Relaxed structures: P-4m2 AlInP2(112) [zincblende (110)] on Fd-3m Si(100)

2 cells of AlInP2(112) on 6 of Si(100), with [11-1] along [011]; the film is strained by +1.8% and −4.2% in the plane and +0.3% along its normal. The learned potential PET-MAD placed the film on the substrate, for up to three pairs of terminations. DFT then relaxed up to 6 Å on each side of the interface, with the rest of the substrate held and the rest of the film rigid, and the same atoms of each slab alone.

The interface (18 Al, 12 H, 18 In, 36 P and 102 Si atoms), relaxed in r2SCAN+rVV10:
186
Lattice="7.6806 0 0 0 11.5209 0 0 0 56" pbc="T T F"
H 1.923 1.66 7.373
H 5.763 1.66 7.373
H 1.923 5.5 7.373
H 5.763 5.5 7.373
H 1.923 9.34 7.373
H 5.763 9.34 7.373
H 1.915 3.691 8.523
H 5.755 3.691 8.523
H 1.915 7.531 8.523
H 5.755 7.531 8.523
H 1.915 11.371 8.523
H 5.755 11.371 8.523
Si 1.92 2.223 8.746
Si 5.76 2.223 8.746
Si 1.92 6.063 8.746
Si 5.76 6.063 8.746
Si 1.92 9.904 8.746
Si 5.76 9.904 8.746
Si 3.839 1.896 10.037
Si 7.679 1.896 10.037
Si 3.839 5.736 10.037
Si 7.679 5.736 10.037
Si 3.839 9.576 10.037
Si 7.679 9.576 10.037
Si 0 3.818 11.394
Si 3.841 3.818 11.394
Si 0 7.658 11.394
Si 3.841 7.658 11.394
Si 0 11.498 11.394
Si 3.841 11.498 11.394
Si 1.92 0.002 12.75
Si 5.76 0.002 12.75
Si 1.92 3.842 12.75
Si 5.76 3.842 12.75
Si 1.92 7.683 12.75
Si 5.76 7.683 12.75
Si 1.92 1.92 14.105
Si 5.76 1.92 14.105
Si 1.92 5.76 14.105
Si 5.76 5.76 14.105
Si 1.92 9.601 14.105
Si 5.76 9.601 14.105
Si 0 1.92 15.462
Si 3.84 1.92 15.462
Si 0 5.76 15.462
Si 3.84 5.76 15.462
Si 0 9.601 15.462
Si 3.84 9.601 15.462
Si 0 0 16.82
Si 3.84 0 16.82
Si 0 3.84 16.82
Si 3.84 3.84 16.82
Si 0 7.681 16.82
Si 3.84 7.681 16.82
Si 1.92 0 18.178
Si 5.76 0 18.178
Si 1.92 3.84 18.178
Si 5.76 3.84 18.178
Si 1.92 7.681 18.178
Si 5.76 7.681 18.178
Si 1.92 1.92 19.536
Si 5.76 1.92 19.536
Si 1.92 5.76 19.536
Si 5.76 5.76 19.536
Si 1.92 9.601 19.536
Si 5.76 9.601 19.536
Si 0 1.92 20.893
Si 3.84 1.92 20.893
Si 0 5.76 20.893
Si 3.84 5.76 20.893
Si 0 9.601 20.893
Si 3.84 9.601 20.893
Si 0 0 22.251
Si 3.84 0 22.251
Si 0 3.84 22.251
Si 3.84 3.84 22.251
Si 0 7.681 22.251
Si 3.84 7.681 22.251
Si 1.92 0 23.609
Si 5.76 0 23.609
Si 1.92 3.84 23.609
Si 5.76 3.84 23.609
Si 1.92 7.681 23.609
Si 5.76 7.681 23.609
Si 1.92 1.92 24.967
Si 5.76 1.92 24.967
Si 1.92 5.76 24.967
Si 5.76 5.76 24.967
Si 1.92 9.601 24.967
Si 5.76 9.601 24.967
Si 3.841 5.768 26.23
Si 3.842 1.888 26.3
Si 3.841 9.639 26.327
Si 7.68 1.873 26.37
Si 7.679 5.749 26.359
Si 7.678 9.64 26.392
Si 3.843 3.867 27.527
Si 3.833 7.646 27.566
Si 3.855 0.027 27.74
Si -0.001 3.804 27.709
Si 7.677 7.684 27.724
Si 7.677 0.011 27.88
Si 5.673 3.846 28.963
Si 2.008 3.882 28.955
Si 1.985 7.622 29.001
Si 5.683 7.6 28.995
Si 1.98 0.02 29.24
Si 5.717 0 29.29
Si 2.621 2.064 30.34
Si 5.045 9.437 30.294
Si 2.628 9.479 30.275
Si 5.043 2.046 30.375
Si 2.14 5.743 30.402
Si 5.528 5.712 30.384
In 7.605 11.322 31.847
In 7.634 4.777 31.941
Al 3.859 4.762 32.183
P 5.645 3.049 32.346
P 2.008 3.138 32.258
P 5.821 9.313 32.41
P 1.862 9.528 32.38
Al 3.889 10.405 32.993
P 3.896 6.186 34.085
In 1.843 7.636 34.125
Al 5.767 7.606 34.142
P 7.56 6.072 34.201
P 7.535 0.355 34.426
In 1.787 1.882 34.425
Al 5.814 1.89 34.416
P 3.901 0.581 34.485
P 5.823 8.982 36.134
P 5.817 3.382 36.236
Al 7.654 4.828 36.26
In 3.801 4.858 36.254
P 1.779 8.978 36.327
Al 7.642 10.486 36.301
P 1.799 3.367 36.434
In 3.802 10.449 36.394
P 0.047 0.417 38.209
P 0.047 6.178 38.209
Al 1.879 1.892 38.302
In 5.728 1.919 38.308
Al 1.879 7.652 38.302
In 5.728 7.679 38.308
P 3.718 0.429 38.402
P 3.718 6.189 38.402
P 1.956 3.297 40.22
P 1.956 9.058 40.22
Al 3.788 4.772 40.313
In 7.637 4.799 40.319
Al 3.788 10.533 40.313
In 7.637 10.56 40.319
P 5.627 3.309 40.413
P 5.627 9.07 40.413
P 3.866 0.417 42.231
P 3.866 6.178 42.231
In 1.866 1.919 42.331
Al 5.698 1.892 42.324
In 1.866 7.679 42.331
Al 5.698 7.652 42.324
P 7.537 0.429 42.424
P 7.537 6.189 42.424
P 5.779 3.256 44.274
Al 7.609 4.747 44.301
In 3.793 4.785 44.313
P 5.779 9.017 44.274
In 3.793 10.545 44.313
Al 7.609 10.507 44.301
P 1.78 3.29 44.454
P 1.78 9.05 44.454
P 0.009 0.439 46.197
P 0.009 6.199 46.197
P 3.687 0.402 46.444
Al 1.859 1.879 46.404
P 3.687 6.162 46.444
Al 1.859 7.64 46.404
In 5.681 1.925 46.474
In 5.681 7.686 46.474
Al 3.733 4.331 47.903
In 7.643 4.414 47.913
Al 3.733 10.092 47.903
In 7.643 10.175 47.913
P 1.929 3.033 48.468
P 1.929 8.794 48.468
P 5.604 3.252 48.667
P 5.604 9.012 48.667

The strained slab of P-4m2 AlInP2(112) [zincblende (110)] alone (18 Al, 18 In and 36 P atoms), relaxed in r2SCAN+rVV10:
72
Lattice="7.6806 0 0 0 11.5209 0 0 0 30.24" pbc="T T F"
P 1.979 3.249 6.761
P 1.979 9.01 6.762
P 5.622 3.027 6.95
P 5.621 8.787 6.95
Al 3.835 4.34 7.547
In 7.603 4.406 7.486
Al 3.835 10.1 7.547
In 7.602 10.166 7.486
In 1.882 1.925 8.949
In 1.882 7.685 8.949
P 3.886 0.412 8.999
Al 5.718 1.893 9.023
P 3.886 6.172 8.999
Al 5.718 7.653 9.023
P 7.557 0.434 9.219
P 7.557 6.194 9.219
P 5.797 3.285 10.986
P 5.797 9.046 10.986
Al 7.645 4.749 11.121
In 3.78 4.779 11.125
In 3.781 10.54 11.125
Al 7.645 10.509 11.121
P 1.789 3.254 11.152
P 1.79 9.015 11.152
P 0.037 0.414 13.012
P 0.037 6.174 13.012
Al 1.869 1.888 13.105
In 5.718 1.915 13.111
Al 1.869 7.649 13.105
In 5.718 7.676 13.111
P 3.708 0.425 13.205
P 3.708 6.186 13.205
P 1.947 3.294 15.023
P 1.947 9.054 15.023
Al 3.779 4.768 15.116
In 7.627 4.796 15.123
Al 3.779 10.529 15.116
In 7.627 10.556 15.123
P 5.617 3.305 15.216
P 5.617 9.066 15.216
P 3.856 0.414 17.034
P 3.856 6.174 17.034
In 1.856 1.915 17.134
Al 5.688 1.888 17.128
Al 5.688 7.649 17.128
In 1.856 7.676 17.134
P 7.527 0.425 17.227
P 7.527 6.186 17.227
P 5.769 3.253 19.077
Al 7.599 4.743 19.104
In 3.784 4.781 19.116
P 5.769 9.013 19.077
In 3.784 10.542 19.116
Al 7.599 10.504 19.104
P 1.77 3.286 19.257
P 1.77 9.047 19.257
P 7.68 0.435 21.001
P 7.68 6.196 21.001
P 3.677 0.398 21.247
Al 1.849 1.876 21.207
P 3.677 6.158 21.247
Al 1.849 7.636 21.207
In 5.672 1.921 21.277
In 5.672 7.682 21.277
Al 3.724 4.328 22.707
In 7.633 4.411 22.716
Al 3.724 10.088 22.707
In 7.633 10.171 22.716
P 1.919 3.03 23.271
P 1.919 8.79 23.271
P 5.594 3.248 23.47
P 5.594 9.009 23.47
